Relaxed crystal structures

HoGa3 (P63/mmc), relaxed in r2SCAN:
{"group": "P6_3/mmc", "cell": {"a": 6.076, "c": 9.339}, "sites": [["Ho", "2a", 0, 0, 0], ["Ho", "2c", "1/3", "2/3", 0.25], ["Ga", "6g", 0.5, 0, 0], ["Ga", "6h", 0.8137, 0.6274, 0.25]]}

Ni2Ga (P63/mmc), relaxed in r2SCAN:
{"group": "P6_3/mmc", "cell": {"a": 3.998, "c": 4.962}, "sites": [["Ni", "2a", 0, 0, 0], ["Ni", "2c", "1/3", "2/3", 0.25], ["Ga", "2d", "1/3", "2/3", 0.75]]}

Ti2Ga (P63/mmc), relaxed in r2SCAN:
{"group": "P6_3/mmc", "cell": {"a": 4.519, "c": 5.467}, "sites": [["Ti", "2a", 0, 0, 0], ["Ti", "2c", "1/3", "2/3", 0.25], ["Ga", "2d", "1/3", "2/3", 0.75]]}

DyZnGa (P63/mmc), relaxed in r2SCAN:
{"group": "P6_3/mmc", "cell": {"a": 4.341, "c": 7.301}, "sites": [["Dy", "2a", 0, 0, 0], ["Zn", "2c", "1/3", "2/3", 0.25], ["Ga", "2d", "1/3", "2/3", 0.75]]}

BaGaGe (P63/mmc), relaxed in r2SCAN:
{"group": "P6_3/mmc", "cell": {"a": 4.33, "c": 20.593}, "sites": [["Ba", "2a", 0, 0, 0], ["Ba", "2b", 0, 0, 0.25], ["Ga", "4f", "1/3", "2/3", 0.1351], ["Ge", "4f", "1/3", "2/3", 0.6165]]}

SrZnGe (P63/mmc), relaxed in r2SCAN:
{"group": "P6_3/mmc", "cell": {"a": 4.339, "c": 8.993}, "sites": [["Sr", "2a", 0, 0, 0], ["Zn", "2c", "1/3", "2/3", 0.25], ["Ge", "2d", "1/3", "2/3", 0.75]]}
